Relaxed surfaces of Fe6Ga5 (C2/m)

Miller indices refer to the conventional cell with roughly a = 10.0 Å, b = 7.9 Å, c = 7.7 Å, beta = 108.4°. A slab's termination, or an adsorbate's site, needn't be the most stable one. Unless it was free, the lattice is the bulk crystal's, which may come from another functional.

A (023) slab with O added as an adsorbate (60 Fe, 50 Ga and 1 O atoms, net moment 137 μB), relaxed in RPBE with the first 64 atoms held:
111
Lattice="10.1575 0 0 2.7061 14.0711 0 0 0 23.4492" pbc="T T F"
Ga 5.926 0.329 5.806
Ga 1.373 0.638 5.896
Ga 9.021 3.144 5.901
Ga 3.887 8.088 6.025
Ga 6.401 10.07 6.05
Ga 5.242 5.167 6.099
Ga 3.971 2.539 6.174
Ga 2.57 5.373 6.152
Fe 9.137 9.963 6.232
Fe 2.627 12.703 6.244
Ga 11.675 10.312 6.264
Fe 5.31 12.435 6.306
Fe 10.283 12.462 6.324
Fe 1.471 3.026 6.409
Ga 8.968 7.389 6.387
Fe 6.371 7.582 6.448
Fe 11.537 7.802 6.366
Fe 8.443 0.714 6.501
Fe 6.52 2.73 6.475
Fe 7.651 5.24 6.455
Fe 10.288 5.243 6.545
Fe 7.794 12.079 6.603
Ga 3.757 10.871 7.586
Ga 6.68 13.884 7.93
Fe 7.781 9.145 8.087
Ga 10.24 1.712 8.193
Fe 4.201 6.508 8.199
Fe 5.255 8.924 8.24
Fe 10.344 8.938 8.25
Fe 2.569 1.838 8.337
Fe 4.149 13.316 8.328
Fe 9.24 13.772 8.312
Fe 6.291 4.359 8.368
Ga 1.28 6.573 8.44
Fe 2.71 8.678 8.361
Ga 9.291 11.247 8.397
Ga 11.724 13.146 8.423
Fe 5.2 1.943 8.502
Ga 8.855 4.714 8.525
Fe 6.164 11.363 8.472
Fe 1.133 4.064 8.608
Ga 7.68 1.956 8.673
Ga 3.755 4.042 8.781
Ga 6.699 6.826 8.779
Ga 8.86 7.617 9.914
Ga 11.8 10.483 9.884
Fe 4.209 10.487 10.111
Fe 2.743 5.785 10.291
Ga 4.211 7.919 10.332
Fe 1.174 1.125 10.389
Fe 9.355 3.071 10.413
Ga 6.713 9.73 10.376
Ga 7.875 12.458 10.38
Fe 10.346 12.55 10.432
Fe 5.245 5.569 10.475
Fe 10.324 5.569 10.475
Fe 11.294 8.068 10.537
Fe 2.851 12.66 10.517
Ga 3.778 1.408 10.573
Ga 6.28 3.22 10.618
Fe 9.317 10.014 10.56
Ga 5.322 12.752 10.57
Fe 7.748 5.354 10.658
Fe 6.282 0.652 10.838
Ga 1.635 3.526 11.029
Ga 8.844 0.655 11.065
Ga 6.731 7.096 12.143
Ga 3.789 4.31 12.176
Fe 9.363 7.091 12.34
Ga 2.816 9.178 12.263
Ga 1.635 6.428 12.424
Fe 5.304 9.203 12.437
Ga 9.209 4.576 12.505
Ga 11.634 12.059 12.538
Fe 7.016 13.851 12.469
Fe 7.776 2.458 12.587
Fe 4.203 6.776 12.584
Fe 7.927 9.283 12.588
Fe 9.062 11.896 12.615
Ga 3.835 13.952 12.571
Fe 5.229 2.218 12.712
Fe 10.298 2.218 12.684
Fe 6.293 4.635 12.746
Fe 3.975 11.435 12.652
Ga 10.416 9.458 12.809
Fe 2.694 1.973 12.852
Ga 6.547 11.341 12.97
Ga 6.703 0.27 13.385
Fe 5.387 13.142 14.314
Fe 10.366 5.895 14.407
Fe 4.112 3.55 14.506
Fe 2.836 5.88 14.489
Fe 9.042 8.11 14.548
Fe 3.986 8.396 14.462
Fe 2.187 10.353 14.467
Ga 8.96 0.854 14.593
Fe 9.098 3.36 14.581
Ga 1.518 3.739 14.55
Fe 1.337 1.166 14.72
Fe 10.518 12.515 14.733
Fe 2.921 12.775 14.721
Fe 7.87 12.79 14.651
Ga 7.923 5.778 14.791
Ga 6.532 8.501 14.762
Ga 4.082 1.069 14.893
Ga 6.594 3.067 14.93
Ga 5.241 5.945 14.859
Ga 8.821 10.5 15.013
Ga 11.632 7.982 15.065
Ga 4.783 10.775 15.095
O 11.876 11.678 15.755

A (023) slab (60 Fe and 50 Ga atoms, net moment 137 μB), relaxed in RPBE with the first 64 atoms held:
110
Lattice="10.1575 0 0 2.7061 14.0711 0 0 0 23.4492" pbc="T T F"
Ga 5.926 0.329 5.806
Ga 1.373 0.638 5.896
Ga 9.021 3.144 5.901
Ga 3.887 8.088 6.025
Ga 6.401 10.07 6.05
Ga 5.242 5.167 6.099
Ga 3.971 2.539 6.174
Ga 2.57 5.373 6.152
Fe 9.137 9.963 6.232
Fe 2.627 12.703 6.244
Ga 11.675 10.312 6.264
Fe 5.31 12.435 6.306
Fe 10.283 12.462 6.324
Fe 1.471 3.026 6.409
Ga 8.968 7.389 6.387
Fe 6.371 7.582 6.448
Fe 11.537 7.802 6.366
Fe 8.443 0.714 6.501
Fe 6.52 2.73 6.475
Fe 7.651 5.24 6.455
Fe 10.288 5.243 6.545
Fe 7.794 12.079 6.603
Ga 3.757 10.871 7.586
Ga 6.68 13.884 7.93
Fe 7.781 9.145 8.087
Ga 10.24 1.712 8.193
Fe 4.201 6.508 8.199
Fe 5.255 8.924 8.24
Fe 10.344 8.938 8.25
Fe 2.569 1.838 8.337
Fe 4.149 13.316 8.328
Fe 9.24 13.772 8.312
Fe 6.291 4.359 8.368
Ga 1.28 6.573 8.44
Fe 2.71 8.678 8.361
Ga 9.291 11.247 8.397
Ga 11.724 13.146 8.423
Fe 5.2 1.943 8.502
Ga 8.855 4.714 8.525
Fe 6.164 11.363 8.472
Fe 1.133 4.064 8.608
Ga 7.68 1.956 8.673
Ga 3.755 4.042 8.781
Ga 6.699 6.826 8.779
Ga 8.86 7.617 9.914
Ga 11.8 10.483 9.884
Fe 4.209 10.487 10.111
Fe 2.743 5.785 10.291
Ga 4.211 7.919 10.332
Fe 1.174 1.125 10.389
Fe 9.355 3.071 10.413
Ga 6.713 9.73 10.376
Ga 7.875 12.458 10.38
Fe 10.346 12.55 10.432
Fe 5.245 5.569 10.475
Fe 10.324 5.569 10.475
Fe 11.294 8.068 10.537
Fe 2.851 12.66 10.517
Ga 3.778 1.408 10.573
Ga 6.28 3.22 10.618
Fe 9.317 10.014 10.56
Ga 5.322 12.752 10.57
Fe 7.748 5.354 10.658
Fe 6.282 0.652 10.838
Ga 1.633 3.522 11.034
Ga 8.849 0.654 11.067
Ga 3.794 4.314 12.173
Ga 6.732 7.1 12.163
Fe 9.353 7.074 12.341
Ga 2.811 9.18 12.277
Ga 1.633 6.424 12.424
Fe 5.289 9.198 12.446
Ga 9.214 4.565 12.509
Ga 11.63 12.06 12.527
Fe 7.03 13.845 12.477
Fe 7.783 2.461 12.588
Fe 4.197 6.782 12.581
Fe 7.923 9.303 12.614
Fe 3.956 11.437 12.632
Fe 9.046 11.89 12.622
Ga 3.906 13.962 12.553
Fe 5.235 2.213 12.71
Fe 10.306 2.199 12.696
Fe 6.293 4.634 12.749
Ga 10.41 9.423 12.757
Fe 2.71 1.992 12.861
Ga 6.515 11.325 13.027
Ga 6.735 0.267 13.363
Fe 5.402 13.134 14.349
Fe 10.36 5.894 14.404
Fe 2.047 10.419 14.45
Fe 4.123 3.555 14.503
Fe 2.84 5.899 14.492
Fe 9.03 8.112 14.549
Fe 3.971 8.406 14.476
Fe 9.114 3.329 14.581
Ga 1.525 3.75 14.554
Fe 2.915 12.748 14.624
Fe 7.89 12.778 14.645
Ga 8.973 0.824 14.682
Fe 1.352 1.179 14.716
Fe 10.574 12.505 14.708
Ga 7.922 5.767 14.79
Ga 5.249 5.968 14.848
Ga 6.521 8.592 14.772
Ga 4.09 1.071 14.899
Ga 6.606 3.052 14.926
Ga 9.122 10.504 15.048
Ga 11.628 7.991 15.052
Ga 4.564 10.808 15.143

A (001) slab (24 Fe and 20 Ga atoms, net moment 60.7 μB), relaxed in r2SCAN with the first 16 atoms held:
44
Lattice="6.3863 0 0 -1.5252 6.2015 0 0 0 27.985" pbc="T T F"
Ga 0.143 4.894 11.906
Fe 6.119 0.21 12.065
Fe 4.048 1.833 12.147
Ga 2.112 3.351 12.306
Fe 1.86 0.792 13.35
Fe 4.536 4.207 13.35
Ga -0.287 2.201 13.604
Ga 2.655 5.955 13.604
Fe 0.822 4.362 14.381
Ga 3.212 2.488 14.582
Ga -1.118 5.882 15.071
Fe 2.774 0.328 15.762
Fe 1.005 2.145 15.762
Fe 5.205 3.429 15.762
Fe 3.018 4.713 15.762
Ga 5.141 0.976 16.452
Fe -0.852 5.674 7.194
Ga 1.253 4.023 7.272
Ga 5.064 1.037 7.751
Fe 0.898 1.752 8.391
Ga 3.183 2.511 8.384
Fe 3.374 4.911 8.391
Fe 2.742 0.009 8.462
Fe 5.507 3.536 8.462
Ga -0.973 5.768 9.705
Fe 1.417 3.895 9.845
Ga -0.428 2.25 10.572
Ga 2.574 6.08 10.572
Fe 2.074 1.451 10.651
Fe 3.947 3.841 10.651
Ga 0.864 4.329 16.964
Fe 3.204 2.494 17.187
Ga 1.345 0.87 17.889
Ga 4.338 4.688 17.889
Fe -0.535 2.648 18.165
Fe 2.162 6.089 18.165
Fe 0.011 4.998 19.349
Fe 5.82 0.444 19.438
Ga 1.93 3.493 19.395
Ga 3.907 1.944 19.783
Fe -0.201 2.76 20.51
Fe 2.133 5.738 20.51
Ga 1.539 0.917 20.746
Ga 4.339 4.488 20.746

A (001) slab (48 Fe and 40 Ga atoms, net moment 121.8 μB), relaxed in r2SCAN with the first 36 atoms held:
88
Lattice="7.8797 0 0 0 10.0524 0 0 0 28.7619" pbc="T T F"
Ga 3.94 2.906 11.906
Ga 0 7.932 11.906
Fe 0 0.34 12.065
Fe 0 2.972 12.147
Fe 3.94 5.366 12.065
Fe 3.94 7.998 12.147
Ga 3.94 0.405 12.306
Ga 0 5.432 12.306
Fe 2.169 4.051 13.35
Fe 5.711 4.051 13.35
Fe 1.771 9.078 13.35
Fe 6.109 9.078 13.35
Ga 1.555 1.584 13.604
Ga 6.324 1.584 13.604
Ga 2.385 6.61 13.604
Ga 5.495 6.61 13.604
Fe 3.94 2.044 14.381
Fe 0 7.071 14.381
Ga 0 4.033 14.582
Ga 3.94 9.059 14.582
Ga 3.94 4.509 15.071
Ga 0 9.535 15.071
Fe 2.309 0.532 15.762
Fe 5.571 0.532 15.762
Fe 1.97 3.045 15.762
Fe 5.91 3.045 15.762
Fe 1.631 5.558 15.762
Fe 6.248 5.558 15.762
Fe 1.97 8.072 15.762
Fe 5.91 8.072 15.762
Ga 0 1.582 16.452
Ga 3.94 6.608 16.452
Ga 3.94 2.057 16.941
Ga 0 7.084 16.941
Fe 0 4.046 17.142
Fe 3.94 9.072 17.142
Ga 0 6.581 7.248
Fe 0 9.222 7.208
Ga 3.94 1.443 7.298
Ga 0 1.712 7.723
Ga 3.94 6.596 7.981
Fe 1.929 0.364 8.392
Fe 5.951 0.364 8.392
Fe 2.208 2.787 8.428
Fe 5.671 2.787 8.428
Ga 3.94 9.071 8.376
Fe 1.816 5.403 8.483
Fe 6.064 5.403 8.483
Fe 1.677 7.908 8.49
Fe 6.203 7.908 8.49
Ga 0 3.833 9.104
Ga 3.94 4.305 9.405
Ga 0 9.373 9.727
Fe 3.94 1.346 9.84
Fe 0 6.336 9.871
Ga 1.526 1.706 10.6
Ga 6.353 1.706 10.6
Ga 2.42 6.76 10.602
Ga 5.46 6.76 10.602
Fe 2.444 9.315 10.627
Fe 5.435 9.315 10.627
Fe 1.823 4.272 10.87
Fe 6.057 4.272 10.87
Ga 2.416 4.51 17.902
Ga 5.463 4.51 17.902
Ga 1.535 9.525 17.917
Ga 6.344 9.525 17.917
Fe 1.737 2.059 18.165
Fe 6.142 2.059 18.165
Fe 2.192 7.087 18.177
Fe 5.688 7.087 18.177
Ga 3.94 0.639 19.066
Fe 0 0.703 19.439
Fe 3.94 3.069 19.386
Ga 0 5.685 19.367
Fe 0 8.144 19.422
Fe 3.94 5.738 19.459
Ga 0 3.136 19.788
Ga 3.94 8.204 19.792
Fe 2.097 1.841 20.523
Fe 5.783 1.841 20.523
Fe 1.896 6.887 20.519
Fe 5.984 6.887 20.519
Ga 2.242 4.374 20.754
Ga 5.638 4.374 20.754
Ga 1.655 9.436 20.867
Ga 6.225 9.436 20.867
Fe 3.94 0.466 21.489

A (111) slab (36 Fe and 30 Ga atoms, net moment 90.9 μB), relaxed in r2SCAN with the first 24 atoms held:
66
Lattice="6.3863 0 0 3.0927 10.5368 0 0 0 26.7947" pbc="T T F"
Ga 2.562 5.079 11.119
Fe 5.624 2.233 11.373
Ga 5.392 9.924 11.627
Ga 2.993 8.196 11.764
Ga 6.062 4.606 12.022
Ga 1.605 2.22 12.32
Fe 7.385 6.699 12.328
Fe 3.855 3.541 12.634
Fe 0.152 0.226 12.787
Fe 7.443 9.178 12.931
Fe 3.671 6.096 13.177
Ga 4.218 1.15 13.326
Fe 1.668 4.466 13.524
Ga 5.504 7.782 13.723
Fe 6.051 2.836 13.871
Fe 5.372 10.29 14.117
Fe 3.184 8.706 14.261
Fe 5.867 5.39 14.415
Fe 2.337 2.233 14.721
Ga 8.118 6.712 14.729
Ga 3.661 4.325 15.026
Ga 0.343 0.736 15.285
Ga 7.423 9.545 15.422
Fe 4.099 6.699 15.676
Fe 4.038 8.509 7.299
Ga 6.798 5.161 7.398
Ga 4.578 3.796 7.477
Ga 0.912 0.439 7.664
Ga 6.373 8.094 7.949
Fe 2.719 2.177 8.038
Fe 4.665 6.234 8.433
Fe 8.411 9.622 8.356
Fe 2.58 4.683 8.649
Ga 2.357 7.165 8.703
Fe 5.114 1.606 8.836
Fe 6.195 10.484 9.083
Ga 7.004 3.269 9.289
Fe 4.194 8.942 9.578
Fe 6.904 5.836 9.879
Fe 4.716 4.265 9.994
Fe 1.004 0.941 10.127
Ga 3.258 2.235 10.445
Fe 7.013 8.309 10.42
Ga 8.236 10.425 10.713
Ga 4.954 6.845 10.942
Ga 7.156 3.827 15.927
Ga 4.745 2.058 16.05
Ga 4.579 9.05 16.308
Fe 2.711 0.614 16.64
Ga 6.467 6.697 16.603
Fe 8.725 8.014 16.901
Fe 5.024 4.655 17.013
Fe 2.82 3.111 17.141
Fe 5.498 0.057 17.603
Ga 2.744 5.666 17.821
Fe 6.603 8.985 17.922
Fe 4.596 7.366 18.199
Ga 0.928 1.761 18.345
Fe 7.144 4.252 18.398
Fe 4.957 2.661 18.503
Fe 4.375 9.842 18.67
Fe 7.003 6.782 19.004
Ga 3.392 0.789 19.096
Ga 8.737 8.6 19.338
Ga 5.096 5.125 19.507
Ga 2.878 3.638 19.649

A (100) slab (36 Fe and 30 Ga atoms, net moment 92 μB), relaxed in r2SCAN with the first 26 atoms held:
66
Lattice="7.6485 0 0 0 7.8797 0 0 0 28.1814" pbc="T T F"
Ga 6.754 1.555 11.503
Ga 6.754 6.324 11.503
Fe 1.477 2.309 11.874
Fe 1.477 5.571 11.874
Ga 3.848 1.555 12.246
Ga 3.848 6.324 12.246
Fe 3.241 3.94 12.914
Ga 5.859 3.94 13.011
Ga 1.125 0 13.081
Fe 5.648 0 13.144
Ga 0.798 3.94 13.679
Fe 7.263 1.771 14.023
Fe 7.263 6.109 14.023
Fe 2.215 1.97 14.277
Fe 2.215 5.91 14.277
Fe 4.815 2.169 14.53
Fe 4.815 5.711 14.53
Ga 3.632 0 14.874
Fe 6.43 3.94 15.409
Ga 6.219 0 15.542
Ga 3.305 3.94 15.473
Fe 1.189 0 15.639
Ga 0.582 2.385 16.307
Ga 0.582 5.495 16.307
Fe 2.953 1.631 16.679
Fe 2.953 6.248 16.679
Fe 7.579 1.458 7.303
Fe 7.579 6.421 7.303
Ga 2.201 2.562 7.387
Ga 2.201 5.318 7.387
Ga 7.302 3.94 8.039
Fe 1.799 0 8.104
Ga 4.579 0 8.108
Fe 4.262 3.94 8.23
Ga 6.973 0 9.174
Fe 5.846 2.228 9.167
Fe 5.846 5.652 9.167
Fe 0.77 1.989 9.506
Fe 0.77 5.89 9.506
Fe 3.405 1.738 9.584
Fe 3.405 6.141 9.584
Ga 2.213 3.94 10.069
Fe 4.92 0 10.649
Ga 1.932 0 10.673
Ga 4.761 3.94 10.706
Fe 7.378 3.94 10.796
Ga 5.292 2.41 17.061
Ga 5.292 5.469 17.061
Fe 4.693 0 17.673
Ga 7.326 0 17.815
Ga 2.54 3.94 17.84
Fe 7.088 3.94 17.898
Ga 2.255 0 18.469
Fe 1.022 2.222 18.916
Fe 1.022 5.658 18.916
Fe 3.699 2.044 19.141
Fe 3.699 5.836 19.141
Fe 6.237 1.818 19.302
Fe 6.237 6.062 19.302
Ga 5.03 3.94 19.998
Fe 0.049 0 20.246
Ga 4.74 0 20.274
Fe 2.395 3.94 20.323
Ga 7.497 3.94 20.403
Ga 2.176 1.306 20.985
Ga 2.176 6.573 20.985

A (20-1) slab (36 Fe and 30 Ga atoms, net moment 92 μB), relaxed in r2SCAN:
66
Lattice="7.8797 0 0 -3.9398 7.8214 0 0 0 28.2345" pbc="T T F"
Fe 5.963 0.839 7.173
Ga 1.344 6.238 7.589
Ga -1.811 5.865 7.742
Fe 3.83 7.029 7.743
Ga 0.129 1.744 8.117
Ga 3.701 4.533 8.081
Fe -0.019 4.306 8.386
Ga 3.885 1.085 8.507
Fe 5.691 2.873 8.724
Fe 2.19 2.812 8.985
Fe 1.613 0.074 9.344
Fe 6.298 0.061 9.431
Fe 1.74 5.078 9.946
Fe -1.662 5.026 10.129
Ga 0.002 6.896 10.116
Ga 3.976 6.16 10.334
Ga 0.05 3.176 10.536
Fe 3.988 3.582 10.513
Ga 5.52 1.686 11.13
Ga 2.474 1.615 11.166
Fe 0.046 0.738 11.315
Fe -1.957 6.932 11.769
Fe 2.002 6.95 11.769
Fe 0.026 5.29 12.189
Ga 2.403 4.384 12.335
Ga 5.515 4.376 12.416
Fe 3.974 2.512 12.992
Ga 0.027 2.764 13.017
Ga 0.027 7.678 13.099
Ga 3.963 7.072 13.4
Fe 1.808 1.012 13.545
Fe 6.12 1.015 13.565
Fe -1.596 6.035 14.117
Fe 1.662 6.035 14.117
Fe 2.18 3.234 14.669
Fe 5.748 3.237 14.689
Ga 3.963 4.999 14.834
Ga 0.027 4.393 15.136
Ga 3.966 1.485 15.218
Fe 0.034 1.737 15.243
Ga -2.364 7.695 15.818
Ga 2.403 7.687 15.9
Fe 0.026 6.781 16.045
Fe -1.957 5.139 16.465
Fe 2.002 5.121 16.465
Fe 3.986 3.512 16.919
Ga 1.58 2.563 17.104
Ga 6.413 2.634 17.068
Fe 0.049 0.667 17.722
Ga 3.99 1.073 17.698
Ga 3.976 5.91 17.901
Ga 0.002 5.174 18.118
Fe -1.662 7.045 18.106
Fe 1.74 6.993 18.288
Fe 2.358 4.188 18.804
Fe 5.553 4.175 18.891
Fe 6.129 1.438 19.249
Fe 1.751 1.377 19.511
Ga -0.055 3.164 19.728
Fe -0.019 7.764 19.849
Ga 4.069 2.506 20.118
Ga 3.701 7.537 20.153
Fe 3.83 5.041 20.491
Ga -1.811 6.206 20.492
Ga 1.344 5.833 20.646
Fe 2.023 3.41 21.062

A (11-1) slab (24 Fe and 20 Ga atoms, net moment 62.2 μB), relaxed in r2SCAN with the first 17 atoms held:
44
Lattice="6.3863 0 0 -0.2433 8.7543 0 0 0 24.4504" pbc="T T F"
Fe 1.425 5.343 10.366
Ga 3.417 3.841 10.503
Ga 2.319 7.82 10.528
Fe 0.511 0.485 11.021
Fe 4.77 1.879 11.242
Fe 5.624 4.637 11.438
Fe 3.428 5.983 11.905
Ga 2.45 1.519 12.249
Ga 4.718 8.272 12.201
Fe 0.756 6.929 12.342
Ga 1.488 4.571 12.795
Fe 3.855 3.638 12.956
Ga 6.222 2.704 13.116
Fe 0.568 0.346 13.57
Ga 5.261 5.756 13.662
Ga 2.75 7.757 13.71
Fe 4.283 1.292 14.007
Ga 3.852 4.48 7.272
Fe 2.726 1.778 7.354
Fe 5.203 6.883 7.773
Ga 2.881 8.114 7.761
Ga 1.293 6.147 7.885
Ga 0.666 0.514 8.321
Ga 4.874 2.376 8.516
Fe 1.89 3.78 8.516
Fe 5.849 4.722 8.836
Fe 3.582 6.055 9.277
Fe 4.846 0.064 9.409
Fe 2.632 1.494 9.698
Ga 5.81 6.853 10.236
Ga 0.52 2.834 10.268
Fe 2.031 2.588 14.494
Fe 2.95 5.388 14.575
Fe 0.76 6.782 14.898
Fe 6.205 1.961 15.544
Ga 4.224 3.448 15.618
Ga 5.237 8.251 15.64
Ga 0.611 4.438 15.744
Fe 4.895 5.84 16.078
Ga 1.494 0.301 16.163
Fe 2.96 7.316 16.198
Fe 3.789 1.141 16.329
Fe 1.953 2.667 16.872
Ga 2.725 5.043 17.239

A (201) slab (36 Fe and 30 Ga atoms, net moment 91.5 μB), relaxed in r2SCAN with the first 24 atoms held:
66
Lattice="7.8797 0 0 3.9398 10.3126 0 0 0 24.6348" pbc="T T F"
Ga 7.88 2.36 10.438
Ga 3.94 7.018 10.633
Ga 3.94 10.073 11.052
Fe 5.91 8.54 11.184
Fe 9.85 8.54 11.184
Ga 7.88 7.008 11.315
Ga 7.88 10.062 11.734
Ga 7.88 4.408 11.929
Fe 3.94 4.283 12.145
Ga 2.385 2.272 12.189
Ga 5.495 2.272 12.189
Fe 5.711 6.121 12.171
Fe 10.049 6.121 12.171
Fe 3.94 8.267 12.867
Fe 1.631 0 12.965
Fe 6.248 0 12.965
Fe 7.88 2.045 13.063
Ga 6.324 8.041 13.741
Ga 9.435 8.041 13.741
Fe 1.771 4.191 13.76
Fe 6.109 4.191 13.76
Fe 7.88 6.03 13.785
Ga 3.94 5.905 14.002
Ga 3.94 0.25 14.196
Ga 7.88 3.109 7.257
Ga 7.88 6.744 7.627
Ga 3.94 3.596 7.666
Fe 6.175 4.9 7.712
Fe 9.584 4.9 7.712
Ga 3.94 6.317 8.101
Ga 3.94 0.956 8.337
Fe 7.88 0.814 8.531
Ga 5.334 9.006 8.633
Ga 10.425 9.006 8.633
Fe 1.895 2.583 8.688
Fe 5.985 2.583 8.688
Fe 6.167 6.82 9.346
Fe 9.592 6.82 9.346
Fe 7.88 4.75 9.382
Fe 7.88 8.82 9.456
Fe 2.209 0.601 10.123
Fe 5.671 0.601 10.123
Ga 2.402 4.526 10.198
Ga 5.478 4.526 10.198
Fe 3.94 2.516 10.292
Ga 3.94 3.253 14.503
Fe 1.946 1.787 14.715
Fe 5.934 1.787 14.715
Ga 7.88 0.216 14.826
Ga 7.88 3.303 15.55
Ga 3.94 7.913 15.512
Fe 7.88 7.707 15.659
Fe 6.077 9.719 15.76
Fe 9.683 9.719 15.76
Ga 6.461 5.674 15.94
Ga 9.299 5.674 15.94
Fe 3.94 1.482 16.41
Fe 2.482 3.48 16.485
Fe 5.397 3.48 16.485
Fe 3.94 5.476 16.496
Fe 5.847 7.828 17.144
Fe 9.912 7.828 17.144
Ga 1.411 1.384 17.267
Ga 6.468 1.384 17.267
Fe 3.94 9.585 17.266
Ga 7.88 9.386 17.474

A (10-1) slab (36 Fe and 30 Ga atoms, net moment 92.6 μB), relaxed in r2SCAN with the first 22 atoms held:
66
Lattice="7.8797 0 0 0 10.6946 0 0 0 23.9316" pbc="T T F"
Ga 3.94 1.238 10.506
Ga 0 1.919 10.537
Fe 1.631 0 10.719
Fe 6.248 0 10.719
Ga 0 8.775 10.901
Ga 3.94 9.456 10.932
Fe 2.169 2.748 11.449
Fe 5.711 2.748 11.449
Fe 0 4.359 11.589
Ga 3.94 4.572 11.72
Ga 1.555 6.319 11.861
Ga 6.324 6.319 11.861
Fe 3.94 7.186 12.114
Fe 1.97 8.86 12.437
Fe 5.91 8.86 12.437
Fe 0 10.535 12.761
Ga 2.385 0.707 13.013
Ga 5.495 0.707 13.013
Ga 0 2.455 13.154
Fe 3.94 2.667 13.286
Fe 1.771 4.278 13.426
Fe 6.109 4.278 13.426
Ga 0 4.917 7.045
Ga 3.94 5.708 7.079
Fe 2.384 3.759 7.405
Fe 5.495 3.759 7.405
Ga 3.94 1.696 7.521
Ga 0 2.443 7.597
Fe 1.699 6.425 8.027
Fe 6.181 6.425 8.027
Ga 0 8.365 8.156
Fe 3.94 8.002 8.286
Ga 2.427 10.009 8.336
Ga 5.452 10.009 8.336
Fe 0 0.108 8.805
Fe 1.963 1.799 8.94
Fe 5.916 1.799 8.94
Fe 3.94 3.502 9.348
Ga 1.53 4.363 9.62
Ga 6.349 4.363 9.62
Ga 3.94 6.068 9.732
Fe 0 6.382 9.834
Fe 2.177 7.959 9.974
Fe 5.703 7.959 9.974
Ga 0 8.275 13.935
Ga 3.94 8.961 14
Fe 2.331 7.015 14.146
Fe 5.549 7.015 14.146
Ga 0 5.86 14.315
Ga 3.94 4.97 14.488
Fe 1.758 9.765 14.836
Fe 6.122 9.765 14.836
Fe 3.94 0.714 15.025
Ga 0 1.095 15.35
Fe 0 3.665 15.308
Ga 2.427 2.725 15.48
Ga 5.452 2.725 15.48
Fe 1.89 5.259 15.869
Fe 5.99 5.259 15.869
Fe 3.94 6.926 16
Ga 1.582 7.766 16.543
Ga 6.297 7.766 16.543
Fe 0 9.673 16.492
Fe 2.161 0.449 16.672
Fe 5.719 0.449 16.672
Ga 3.94 9.349 16.707

A (11-2) slab (36 Fe and 30 Ga atoms, net moment 92.7 μB), relaxed in r2SCAN with the first 27 atoms held:
66
Lattice="6.3863 0 0 1.2819 13.2219 0 0 0 24.9023" pbc="T T F"
Ga 3.732 11.854 10.499
Ga 5.818 4.324 10.726
Fe 4.466 6.418 10.815
Ga 4.275 8.966 10.858
Fe 5.624 1.818 10.974
Fe 1.85 10.257 11.254
Ga 2.319 5.103 11.383
Fe 2.339 7.614 11.564
Ga 7.504 12.604 11.761
Fe 3.428 2.874 11.93
Fe 3.855 0.304 11.979
Fe 5.565 10.956 12.027
Ga 1.488 1.225 12.196
Fe 6.654 6.216 12.393
Ga 6.674 8.726 12.574
Fe 0.756 3.573 12.703
Fe 3.368 12.012 12.983
Ga 4.718 4.863 13.1
Fe 4.527 7.412 13.142
Ga 3.174 9.506 13.231
Ga 5.261 1.976 13.459
Fe 1.181 10.942 13.693
Ga 2.206 6.686 13.928
Fe 2.941 1.251 14.244
Ga 5.575 12.378 14.156
Ga 2.75 3.799 14.287
Fe 5.381 9.873 14.403
Ga 3.765 3.645 7.136
Ga 4.318 1.046 7.217
Fe 6.06 11.766 7.627
Fe 1.952 2.145 7.966
Ga 3.898 10.296 8.014
Ga 1.228 4.501 8.228
Fe 3.844 12.815 8.233
Fe 5.178 5.344 8.448
Ga 0.208 0.539 8.612
Fe 5.759 2.891 8.602
Ga 2.782 6.363 8.741
Fe 4.612 7.913 8.751
Fe 1.829 11.362 9.028
Fe 2.271 8.799 9.297
Ga 6.304 9.878 9.436
Fe 3.577 3.947 9.623
Ga 3.469 1.449 9.769
Ga 6.774 7.107 9.847
Fe 6.013 12.494 9.83
Fe 1.401 2.832 10.252
Fe 6.745 5.063 14.725
Fe 0.757 2.42 14.966
Ga 6.088 7.483 15.207
Fe 4.16 5.851 15.321
Ga 2.194 13.152 15.26
Fe 3.609 8.351 15.403
Fe 3.28 10.89 15.351
Fe 5.064 0.996 15.714
Ga 1.38 9.261 15.949
Fe 6.773 11.485 16.01
Ga 5.181 3.431 16.249
Fe 2.929 2.173 16.424
Fe 1.908 6.589 16.388
Ga 4.528 12.801 16.63
Ga 5.166 9.759 16.943
Ga 1.324 4.024 16.961
Fe 5.958 5.72 17.085
Fe 3.54 4.915 17.381
Ga 4.145 7.351 17.568

A (010) slab (36 Fe and 30 Ga atoms, net moment 92.3 μB), relaxed in r2SCAN with the first 22 atoms held:
66
Lattice="7.6485 0 0 2.9532 9.6088 0 0 0 24.4042" pbc="T T F"
Ga 7.296 1.206 11.01
Fe 4.171 1.27 11.01
Ga 2.156 3 11.01
Ga 4.742 3.668 11.01
Fe 7.361 3.765 11.01
Fe 3.241 5.844 11.01
Ga 5.859 5.941 11.01
Ga 8.446 6.609 11.01
Fe 6.43 8.339 11.01
Ga 3.305 8.403 11.01
Ga 2.371 0.372 12.565
Fe 1.477 4.804 12.641
Ga 8.23 9.237 12.565
Fe 5.786 2.149 12.781
Fe 4.815 7.46 12.781
Fe 0.738 2.402 12.98
Fe 2.215 7.207 12.98
Fe 3.339 2.656 13.179
Fe 7.263 6.953 13.179
Fe 0 0 13.318
Ga 6.754 4.433 13.394
Ga 3.848 5.176 13.394
Ga 6.975 1.773 6.908
Ga 3.627 7.836 6.908
Ga 1.79 3.613 6.96
Ga 8.812 5.995 6.96
Ga 4.478 1.058 7.1
Ga 6.123 8.55 7.1
Fe 1.747 1.126 7.221
Fe 8.855 8.482 7.221
Fe 4.994 3.421 7.313
Fe 5.608 6.188 7.313
Ga 6.885 4.443 8.508
Ga 3.717 5.166 8.508
Fe 0 0 8.658
Fe 3.271 2.638 8.817
Fe 7.33 6.971 8.817
Fe 8.369 2.414 9.033
Fe 2.233 7.195 9.033
Fe 5.853 2.21 9.263
Fe 4.749 7.399 9.263
Ga 2.358 0.336 9.503
Fe 1.477 4.804 9.453
Ga 8.244 9.273 9.503
Ga 4.34 1.14 14.916
Ga 1.721 3.577 14.913
Ga 8.88 6.031 14.913
Ga 6.261 8.469 14.916
Fe 1.735 1.005 14.967
Ga 6.983 1.825 14.96
Fe 4.961 3.557 14.99
Fe 5.64 6.052 14.99
Ga 3.619 7.783 14.96
Fe 8.867 8.604 14.967
Fe 0 0 16.564
Fe 3.257 2.749 16.575
Fe 7.344 6.86 16.575
Ga 6.692 4.355 16.697
Ga 3.909 5.254 16.697
Fe 5.641 1.934 17.007
Fe 0.749 2.375 17.044
Fe 9.852 7.233 17.044
Fe 4.961 7.675 17.007
Fe 1.477 4.804 17.141
Ga 2.51 0.485 17.455
Ga 8.092 9.124 17.455
